Relaxed surfaces of AgLa5Te4 (C2/m)

Miller indices refer to the conventional cell with roughly a = 15.2 Å, b = 4.6 Å, c = 11.2 Å, beta = 119.5°. A slab's termination, or an adsorbate's site, needn't be the most stable one. Unless it was free, the lattice is the bulk crystal's, which may come from another functional.

A (101) slab (4 Ag, 20 La and 16 Te atoms), relaxed in r2SCAN:
40
Lattice="4.5154 0 0 0 23.0913 0 0 0 25.469" pbc="T T F"
Te 2.258 2.287 7.713
Te 2.258 6.906 7.657
Te 2.258 11.562 7.691
Te 2.258 20.73 7.665
La 0 13.889 8.048
Ag 2.258 16.148 7.964
La 0 18.382 8.049
La 0 4.634 8.102
La 0 23.041 8.097
La 0 9.23 8.164
La 2.258 2.318 11.045
La 2.258 16.117 11.036
La 2.258 20.783 11.022
La 2.258 6.962 11.051
La 2.258 11.435 11.068
Te 0 0.005 11.204
Te 0 4.627 11.205
Ag 0 9.2 11.195
Te 0 13.767 11.188
Te 0 18.467 11.207
Ag 2.258 2.273 14.274
Te 2.258 6.845 14.264
Te 2.258 11.468 14.265
Te 2.258 16.097 14.262
Te 2.258 20.797 14.281
La 0 0.038 14.401
La 0 4.51 14.418
La 0 9.155 14.424
La 0 13.781 14.447
La 0 18.447 14.433
La 2.258 2.243 17.305
La 2.258 6.839 17.367
La 2.258 11.523 17.372
La 2.258 16.182 17.42
La 2.258 20.675 17.421
Ag 0 18.416 17.505
Te 0 4.566 17.812
Te 0 9.186 17.756
Te 0 13.834 17.804
Te 0 23.002 17.778

A (31-2) slab (4 Ag, 20 La and 16 Te atoms), relaxed in r2SCAN:
40
Lattice="10.2288 0 0 0.0439 10.2252 0 0 0 25.4862" pbc="T T F"
Te 6.141 2.021 7.679
Te 2.063 4.08 7.683
Te 8.214 6.142 7.701
Te 4.12 8.178 7.69
Ag 0.046 10.19 8.024
La 3.07 1.024 8.09
La 5.156 5.093 8.09
La 1.048 7.125 8.101
La 7.19 9.188 8.073
La 9.218 3.054 8.217
La 4.123 8.102 11.044
La 10.222 0.036 11.06
La 6.23 1.999 11.055
La 2.01 4.03 11.061
La 8.222 5.989 11.085
Te 3.148 0.97 11.21
Ag 9.226 3.03 11.239
Te 5.099 5.029 11.207
Te 1.031 7.14 11.216
Te 7.21 9.083 11.195
Ag 8.242 5.956 14.247
Te 6.208 1.846 14.27
Te 2.14 3.957 14.28
Te 4.091 8.016 14.277
Te 0.072 10.128 14.291
La 3.116 0.884 14.442
La 9.246 2.997 14.402
La 5.229 4.956 14.425
La 1.009 6.987 14.431
La 7.246 8.95 14.426
La 8.25 5.932 17.269
La 6.191 1.861 17.385
La 2.083 3.893 17.396
La 4.169 7.962 17.396
La 0.092 10.023 17.413
Ag 7.237 9.021 17.463
Te 3.119 0.808 17.796
Te 9.254 2.844 17.785
Te 5.176 4.906 17.804
Te 1.098 6.965 17.807

A (201) slab (6 Ag, 30 La and 24 Te atoms), relaxed in r2SCAN:
60
Lattice="4.5154 0 0 0 32.9418 0 0 0 29.2613" pbc="T T F"
Ag 0 32.597 7.972
Te 0 28.221 8.527
La 2.258 30.439 8.547
Te 2.258 11.804 8.572
La 0 14.007 8.594
Te 2.258 7.332 9.442
Te 0 23.769 9.418
La 0 9.673 9.516
La 2.258 26.116 9.489
La 0 5.222 10.316
La 2.258 21.662 10.292
Te 2.258 2.885 10.399
Te 0 19.309 10.36
La 2.258 17.044 10.989
La 0 0.638 11.06
Te 0 14.794 11.543
Te 2.258 31.274 11.51
La 2.258 12.485 11.924
La 0 28.929 11.887
Ag 0 10.319 12.481
Ag 2.258 26.766 12.452
La 0 24.525 12.734
La 2.258 8.078 12.759
Te 2.258 22.268 13.338
Te 0 5.814 13.364
La 2.258 3.516 13.678
La 0 19.98 13.654
Te 2.258 17.717 14.121
Te 0 1.262 14.194
La 0 15.452 14.631
La 2.258 31.923 14.631
Te 2.258 13.186 15.14
Te 0 29.641 15.067
La 0 10.923 15.608
La 2.258 27.387 15.583
Te 2.258 8.636 15.923
Te 0 25.089 15.897
La 0 6.378 16.527
La 2.258 22.825 16.502
Ag 2.258 4.138 16.809
Ag 0 20.585 16.78
La 2.258 18.419 17.338
La 0 1.974 17.374
Te 0 16.109 17.718
Te 2.258 32.572 17.752
La 0 30.266 18.201
La 2.258 13.86 18.272
Te 0 11.595 18.901
La 0 25.681 18.945
Te 2.258 28.019 18.863
La 2.258 9.242 18.969
La 0 21.231 19.745
La 2.258 4.788 19.772
Te 0 7.135 19.843
Te 2.258 23.572 19.819
La 2.258 0.465 20.714
Te 0 2.683 20.734
La 0 16.897 20.668
Te 2.258 19.099 20.69
Ag 0 31.248 21.289

A (31-1) slab (8 Ag, 40 La and 32 Te atoms), relaxed in r2SCAN:
80
Lattice="10.2253 0 0 4.1555 19.5365 0 0 0 29.1633" pbc="T T F"
Ag 0.082 0.162 7.885
Te 6.119 1.961 8.396
Te 3.174 11.755 8.379
La 3.039 1.088 8.564
La 10.363 10.89 8.568
Te 1.952 3.993 9.009
Te 9.184 13.774 8.953
La 9.121 2.859 9.074
La 6.132 12.699 9.113
La 5.052 4.726 9.716
Te 8.119 5.83 9.662
La 12.271 14.508 9.705
Te 5.126 15.608 9.679
La 11.183 6.763 10.349
Te 4.073 7.746 10.321
La 8.196 16.528 10.346
Te 11.302 17.517 10.343
La 7.161 8.671 10.895
La 4.189 18.48 10.856
Ag 10.125 9.565 11.159
Ag 7.146 19.352 11.21
La 5.93 0.777 11.539
La 2.871 10.555 11.523
Te 9.038 1.753 11.982
Te 5.991 11.522 11.973
La 9.156 12.456 12.12
La 1.967 2.713 12.172
Te 5.005 3.733 12.659
Te 12.191 13.51 12.651
La 8.07 4.732 12.832
La 5.04 14.501 12.841
Te 11.157 5.606 13.264
Te 8.136 15.355 13.256
La 3.986 6.699 13.499
La 11.185 16.473 13.508
Te 7.085 7.636 13.906
Te 4.053 17.391 13.919
La 10.188 8.625 14.142
La 7.154 18.367 14.17
Ag 2.946 9.54 14.576
Ag 10.138 19.307 14.587
La 8.967 0.686 15.022
La 5.931 10.48 14.994
Te 9.032 11.456 15.244
Te 1.844 1.674 15.257
La 4.943 2.612 15.664
La 12.125 12.374 15.655
Te 7.998 3.705 15.899
Te 4.948 13.493 15.907
La 11.084 4.578 16.331
La 8.044 14.346 16.323
Te 3.924 5.577 16.504
Te 11.119 15.337 16.512
La 6.963 6.597 16.991
La 3.928 16.391 17.043
Te 10.117 7.558 17.181
Te 7.094 17.325 17.19
La 2.999 8.534 17.624
La 10.214 18.292 17.64
Ag 5.938 9.496 17.953
Ag 13.185 19.282 18.005
La 1.768 0.64 18.268
La 8.895 10.367 18.307
Te 4.856 1.565 18.842
La 7.972 2.548 18.815
Te 12.008 11.33 18.821
La 4.889 12.319 18.817
La 3.877 4.584 19.447
Te 0.811 3.48 19.502
Te 7.959 13.239 19.484
La 11.039 14.339 19.458
La 10.034 6.452 20.089
La 6.953 16.148 20.05
Te 6.978 5.318 20.155
Te 3.9 15.073 20.211
La 5.89 8.223 20.599
La 12.946 17.958 20.595
Te 2.81 7.35 20.767
Te 9.91 17.092 20.785
Ag 8.847 9.149 21.279
